Relaxed structures from a DFT study of a regular O atom near the interface of amorphous HfO2 on amorphous In2O3

They can include metastable forms and reference structures, such as a clean host or a free molecule. Learned potentials proposed many of the starting structures, and made any amorphous part.

A reaction's end (HHf40In52O158, charge +1), relaxed in HSE06:
251
Lattice="11 0 0 0 11 0 0 0 26.2338" pbc="T T T"
O 10.896 9.515 0.024
Hf 7.706 8.18 0.2
Hf 5.425 5.631 0.287
O 9.502 7.208 0.277
O 5.805 9.544 0.262
O 10.949 4.548 0.419
O 3.752 6.604 0.485
In 9.83 0.23 0.581
O 1.069 0.872 0.569
In 1.719 5.727 0.603
O 7.754 0.925 0.717
O 2.68 3.72 0.982
O 2.757 9.732 1.127
In 5.768 0.433 1.366
In 0.761 2.903 1.419
In 4.287 8.379 1.431
O 3.811 1.343 1.622
O 6.427 7.318 1.658
O 8.65 9.38 1.667
In 8.114 2.977 1.815
O 9.926 1.935 1.894
In 10.671 8.361 1.908
O 5.349 4.85 2.112
O 1.401 7.229 2.121
O 6.11 2.399 2.309
In 2.111 0.184 2.459
In 4.077 3.195 2.661
O 0.945 4.749 2.921
O 8.252 4.788 2.852
O 0.172 10.208 3.107
H 6.526 2.31 3.186
O 5.768 10.372 3.199
O 1.341 1.957 3.292
In 7.462 9.153 3.311
In 6.532 5.928 3.409
O 4.118 7.632 3.405
In 10.095 5.358 3.606
O 9.934 7.464 3.726
In 2.28 6.45 3.814
In 10.171 1.348 3.894
O 8.005 1.996 3.962
O 3.396 4.48 4.217
O 7.104 7.559 4.487
O 2.642 10.566 4.529
O 4.525 1.991 4.58
O 10.273 3.337 4.656
In 1.439 3.593 4.672
In 6.353 0.738 4.822
In 4.098 8.991 4.967
O 7.971 10.334 4.97
In 0.746 9.617 5.072
O 2.154 8.023 5.342
O 6.428 4.921 5.384
In 8.276 3.517 5.531
O 9.21 5.464 5.646
O 1.185 5.563 5.574
In 8.911 7.51 5.636
O 10.637 0.482 5.701
In 4.768 3.709 5.774
In 3.196 0.888 6.112
O 5.029 10.596 6.165
O 6.804 2.241 6.326
O 1.811 2.519 6.394
O 10.341 8.867 6.48
O 4.576 7.879 6.717
In 8.99 10.507 6.734
In 2.585 6.694 7.027
In 10.708 4.978 7.066
O 4.167 5.18 7.191
In 6.004 6.296 7.17
O 7.561 7.803 7.187
O 4.217 2.342 7.415
O 9.656 3.118 7.429
In 0.326 1.572 7.541
O 1.881 10.907 7.594
In 5.986 1.384 7.99
In 5.69 9.305 7.951
O 1.565 5.008 8.134
O 7.366 10.727 8.08
O 10.127 0.091 8.421
O 10.063 6.45 8.365
In 2.973 3.603 8.539
O 7.265 5.103 8.611
O 1.661 7.669 8.587
In 0.364 9.253 8.619
O 4.685 10.95 9.012
In 8.249 7.155 9.105
O 5.953 7.616 9.138
O 1.521 2.161 9.351
In 8.707 3.484 9.357
In 2.649 0.339 9.602
O 6.592 2.356 9.698
In 0.712 6.037 9.742
O 9.546 8.855 9.699
O 10.472 4.324 9.958
In 8.602 10.782 10.024
O 4.05 4.223 10.146
In 6.043 4.457 10.215
O 1.38 9.953 10.431
O 9.308 1.79 10.621
O 6.666 9.981 10.8
In 5.565 0.756 10.934
In 0.364 2.883 11.098
O 7.931 7.287 11.193
In 5.689 7.974 11.194
O 3.598 1.119 11.337
O 7.852 4.246 11.307
O 3.582 7.421 11.279
O 1.666 4.749 11.522
O 0.464 7.155 11.451
O 5.745 5.872 11.747
In 9.694 8.257 11.819
In 2.002 8.588 11.873
In 3.658 5.409 11.956
O 9.035 10.265 12.076
In 8.278 2.563 12.428
O 6.762 1.135 12.52
O 0.976 1.601 12.727
In 7.694 5.843 12.742
O 10.243 3.682 12.858
In 3.054 2.215 13.046
In 0.236 5.507 12.96
O 4.431 3.7 13.103
O 5.828 8.693 13.184
O 0.205 9.055 13.29
In 7.221 10.228 13.273
In 10.496 10.993 13.333
O 9.514 6.782 13.398
O 3.114 9.095 13.547
O 9.288 1.572 14.006
O 7.199 3.469 14.15
O 1.593 3.96 14.226
O 3.993 6.09 14.163
O 3.663 1.011 14.603
Hf 0.131 2.668 14.597
O 6.751 6.002 14.568
O 0.796 6.457 14.735
Hf 4.512 8.107 14.717
O 8.747 9.292 14.692
Hf 5.406 4.332 14.789
In 2.257 10.438 14.837
O 0.525 0.562 15.119
Hf 10.456 8.037 15.128
O 6.916 0.36 15.163
Hf 2.442 5.52 15.519
Hf 7.951 2.221 15.608
O 9.688 3.647 15.642
O 1.205 8.851 15.728
O 6.165 8.412 15.827
O 3.607 3.873 15.921
O 3.869 9.767 16.082
Hf 4.942 0.634 16.198
O 5.915 2.616 16.251
O 9.246 6.544 16.267
O 3.34 7.207 16.319
Hf 7.162 6.845 16.429
Hf 8.103 10.091 16.498
O 9.161 0.846 16.582
O 0.909 2.463 16.592
O 5.718 5.365 16.684
O 10.057 9.376 16.907
Hf 9.405 4.752 17.281
Hf 0.11 0.782 17.389
O 1.766 5.074 17.37
Hf 2.285 8.545 17.39
O 8.046 3.251 17.459
O 6.262 10.722 17.476
O 3.678 1.184 17.624
Hf 2.59 3.139 17.636
O 7.828 8.381 17.758
O 1.541 10.433 17.875
Hf 6.25 4.003 17.987
O 0.677 7.503 18.137
O 7.654 5.629 18.236
O 4.415 3.456 18.553
O 10.627 4.464 18.774
Hf 9.932 8.626 18.813
O 8.493 10.381 18.815
O 1.519 1.69 18.94
O 10.107 1.558 19.025
Hf 6.581 9.678 19.117
O 3.179 9.051 19.214
Hf 2.936 0.165 19.37
Hf 1.224 5.84 19.359
O 5.84 7.851 19.407
O 2.148 3.906 19.629
O 3.158 6.287 19.59
O 9.063 7.197 19.901
O 4.978 10.733 19.901
Hf 0.261 2.937 20.111
O 6.148 4.479 20.076
Hf 7.153 6.412 20.211
O 10.518 9.902 20.244
Hf 8.964 0.6 20.415
Hf 4.103 3.679 20.516
Hf 4.031 7.68 20.536
O 7.225 1.802 20.592
O 0.513 7.43 20.651
O 3.683 1.709 20.784
O 7.198 10.248 21.051
O 0.302 4.92 21.167
O 1.949 10.751 21.217
O 9.625 2.469 21.315
O 8.433 5.147 21.298
Hf 5.64 0.781 21.515
O 5.489 6.651 21.539
Hf 0.861 9.1 21.736
Hf 7.443 3.5 21.811
Hf 9.912 6.544 21.826
O 1.116 2.475 21.986
O 3.221 4.726 21.982
O 7.808 7.603 21.993
O 5.388 2.861 22.133
O 2.79 8.054 22.079
O 9.347 0.115 22.36
O 10.02 8.529 22.638
O 4.283 10.945 22.73
Hf 2.509 1.082 22.805
Hf 8.055 9.558 22.869
Hf 1.337 4.465 22.991
Hf 10.268 1.778 23.247
O 6.477 4.773 23.218
O 0.638 6.456 23.204
O 8.242 2.739 23.449
Hf 6.515 6.796 23.387
O 6.801 0.31 23.509
Hf 4.45 4.405 23.619
O 6.178 8.829 23.659
O 0.857 0.593 23.816
O 3.031 2.828 23.82
O 1.15 9.03 23.841
O 9.194 6.305 23.897
O 10.779 3.649 23.974
Hf 2.624 7.316 24.049
O 4.599 6.429 24.051
O 2.506 5.236 24.478
Hf 5.04 10.315 24.539
Hf 10.465 7.892 24.685
O 8.592 9.049 24.801
O 3.173 0.465 24.877
O 3.507 8.955 24.918
O 9.393 1.105 24.986
Hf 7.47 1.742 25.026
In 9.454 4.745 25.242
O 4.955 3.947 25.549
O 6.876 6.59 25.452
Hf 1.785 10.149 25.534
O 5.512 1.171 25.565
O 1.233 7.336 25.603
In 3.571 2.274 25.876
O 7.929 3.58 26.045

A reaction's end (HHf40In52O158, charge +1), relaxed in HSE06:
251
Lattice="11 0 0 0 11 0 0 0 26.2338" pbc="T T T"
O 10.897 9.522 0.052
Hf 7.732 8.137 0.242
O 9.539 7.186 0.303
O 5.832 9.46 0.309
O 0.022 4.593 0.411
Hf 5.594 5.514 0.359
In 9.886 0.27 0.632
O 1.103 0.87 0.585
In 1.82 5.728 0.565
O 3.906 6.472 0.575
O 7.767 0.902 0.776
O 2.758 3.702 0.991
O 2.791 9.71 1.108
In 5.772 0.361 1.396
In 0.812 2.943 1.395
In 4.282 8.325 1.427
O 3.852 1.31 1.606
O 6.568 7.105 1.673
O 8.64 9.34 1.724
O 9.972 2.003 1.898
In 10.707 8.325 1.913
In 7.974 2.797 2.012
O 5.633 4.578 2.122
O 1.492 7.252 2.083
In 2.179 0.164 2.442
In 4.195 3.111 2.691
O 6.17 1.988 2.759
O 1.035 4.754 2.916
O 0.22 10.224 3.09
O 8.276 4.517 3.227
O 5.585 10.158 3.205
O 1.496 1.999 3.262
O 4.196 7.57 3.393
In 7.441 9.186 3.361
In 6.589 5.874 3.475
In 10.191 5.296 3.659
O 10.037 7.395 3.738
In 2.342 6.457 3.786
In 10.54 1.412 3.886
O 8.473 1.802 4.107
O 3.514 4.564 4.168
H 8.252 0.872 4.424
O 7.213 7.554 4.488
O 2.646 10.565 4.515
In 5.998 0.862 4.582
O 4.209 2.06 4.645
In 1.619 3.637 4.692
O 10.476 3.381 4.755
In 4.142 9.017 4.9
O 7.817 10.549 4.915
In 0.775 9.581 5.055
O 2.201 8.031 5.31
O 6.419 5.018 5.446
In 8.344 3.526 5.478
O 1.266 5.577 5.59
O 10.692 0.438 5.704
O 9.267 5.435 5.698
In 8.972 7.448 5.668
In 4.785 3.761 5.799
O 6.685 2.327 6.064
O 4.998 10.691 6.126
In 3.128 0.883 6.164
O 1.779 2.536 6.448
O 10.32 8.874 6.436
O 4.623 7.943 6.671
In 8.972 10.507 6.665
In 2.596 6.706 7.015
In 10.76 4.907 7.082
O 4.171 5.223 7.228
In 6.011 6.347 7.177
O 7.599 7.856 7.192
O 4.224 2.377 7.416
O 9.605 3.075 7.411
In 0.298 1.561 7.563
O 1.859 10.882 7.608
In 6.019 1.392 7.803
In 5.716 9.332 7.924
O 7.374 10.762 8.014
O 1.583 5.004 8.157
O 10.079 6.433 8.343
O 10.103 0.062 8.391
In 2.973 3.589 8.564
O 7.272 5.144 8.607
O 1.655 7.669 8.566
In 0.362 9.25 8.62
O 4.704 10.976 8.919
In 8.272 7.152 9.102
O 5.942 7.633 9.116
In 8.695 3.465 9.347
O 1.528 2.132 9.361
O 6.626 2.383 9.53
In 2.667 0.31 9.584
O 9.557 8.851 9.716
In 0.704 6.035 9.751
O 10.489 4.277 9.908
In 8.639 10.782 10.027
O 4.054 4.157 10.193
In 6.036 4.479 10.176
O 1.392 9.937 10.413
O 9.296 1.78 10.615
O 6.676 9.991 10.748
In 5.633 0.801 10.761
In 0.389 2.885 11.116
O 7.918 7.281 11.188
In 5.667 7.966 11.166
O 3.676 1.044 11.273
O 7.825 4.238 11.289
O 3.56 7.421 11.273
O 1.65 4.789 11.516
O 0.435 7.162 11.455
O 5.73 5.875 11.732
In 9.669 8.261 11.842
In 1.975 8.589 11.876
In 3.644 5.413 11.964
O 8.971 10.26 12.107
O 6.705 1.198 12.444
In 8.285 2.568 12.417
In 7.674 5.836 12.739
O 1.119 1.754 12.767
O 10.22 3.692 12.841
In 3.173 2.136 12.949
In 0.232 5.522 12.991
O 4.407 3.719 13.126
O 5.794 8.696 13.153
In 7.095 10.284 13.191
O 0.175 9.026 13.32
O 9.49 6.769 13.418
O 3.096 9.088 13.546
In 10.183 10.792 13.707
O 9.27 1.608 14.014
O 7.183 3.464 14.155
O 3.991 6.11 14.18
O 1.49 4.117 14.294
Hf 0.164 2.679 14.547
O 3.693 0.998 14.586
O 6.737 5.997 14.578
Hf 4.501 8.124 14.724
O 8.779 9.368 14.674
Hf 5.394 4.335 14.805
O 0.808 6.53 14.76
In 2.242 10.463 14.795
O 6.898 0.361 15.137
O 0.516 0.578 15.129
Hf 10.466 8.001 15.171
Hf 2.438 5.545 15.539
Hf 7.947 2.235 15.616
O 9.684 3.626 15.654
O 1.186 8.914 15.743
O 6.199 8.434 15.79
O 3.588 3.885 15.929
O 3.854 9.786 16.076
Hf 4.93 0.644 16.204
O 5.905 2.623 16.265
O 9.217 6.529 16.275
O 3.34 7.247 16.333
Hf 7.143 6.84 16.446
Hf 8.065 10.081 16.509
O 9.154 0.822 16.571
O 0.928 2.477 16.579
O 5.701 5.367 16.703
O 10.008 9.318 16.905
Hf 9.399 4.736 17.284
Hf 0.109 0.831 17.406
O 1.762 5.095 17.392
Hf 2.272 8.585 17.386
O 8.037 3.243 17.478
O 6.253 10.732 17.483
O 3.659 1.19 17.63
Hf 2.581 3.163 17.647
O 7.792 8.381 17.77
O 1.494 10.457 17.917
Hf 6.243 4.003 18.005
O 0.673 7.519 18.133
O 7.645 5.624 18.249
O 4.407 3.457 18.57
O 10.621 4.473 18.786
Hf 9.926 8.631 18.83
O 8.488 10.387 18.821
O 10.091 1.582 19.044
O 1.506 1.722 18.951
Hf 6.576 9.691 19.136
O 3.183 9.086 19.2
Hf 2.928 0.19 19.383
Hf 1.217 5.855 19.365
O 5.837 7.864 19.404
O 3.146 6.31 19.589
O 2.142 3.926 19.651
O 9.045 7.212 19.916
O 4.979 10.75 19.921
Hf 0.25 2.958 20.14
O 6.141 4.478 20.093
Hf 7.146 6.412 20.222
O 10.499 9.917 20.265
Hf 8.966 0.6 20.437
Hf 4.098 3.686 20.535
Hf 4.027 7.708 20.516
O 7.229 1.808 20.625
O 0.487 7.443 20.647
O 3.677 1.719 20.805
O 7.205 10.25 21.071
O 0.29 4.924 21.193
O 1.936 10.77 21.226
O 8.433 5.145 21.3
O 9.617 2.473 21.355
Hf 5.646 0.79 21.539
O 5.479 6.673 21.517
Hf 0.848 9.114 21.738
Hf 7.447 3.507 21.846
Hf 9.908 6.542 21.846
O 1.112 2.484 22.007
O 3.209 4.729 22
O 7.811 7.588 22.027
O 2.778 8.095 22.048
O 5.387 2.865 22.156
O 9.348 0.119 22.39
O 10.019 8.522 22.658
Hf 2.505 1.086 22.821
O 4.287 10.95 22.75
Hf 8.063 9.558 22.898
Hf 1.337 4.461 23.018
O 6.463 4.803 23.208
O 0.685 6.476 23.195
Hf 10.266 1.782 23.281
Hf 6.462 6.825 23.383
O 6.813 0.329 23.539
O 8.236 2.788 23.523
Hf 4.447 4.416 23.636
O 6.172 8.855 23.648
O 0.855 0.606 23.839
O 3.028 2.833 23.835
O 1.147 9.048 23.835
O 9.276 6.266 23.934
O 10.79 3.641 24.015
O 4.551 6.456 23.979
Hf 2.616 7.327 24.002
O 2.507 5.241 24.516
Hf 5.042 10.313 24.548
Hf 10.48 7.874 24.701
O 8.592 9.005 24.82
O 3.177 0.457 24.887
O 3.52 8.941 24.911
O 9.39 1.114 25.027
Hf 7.476 1.759 25.087
In 9.45 4.708 25.313
O 6.881 6.583 25.424
O 5.016 3.906 25.527
Hf 1.791 10.127 25.541
O 5.534 1.127 25.609
O 1.286 7.378 25.609
In 3.596 2.262 25.881
O 7.906 3.583 26.206
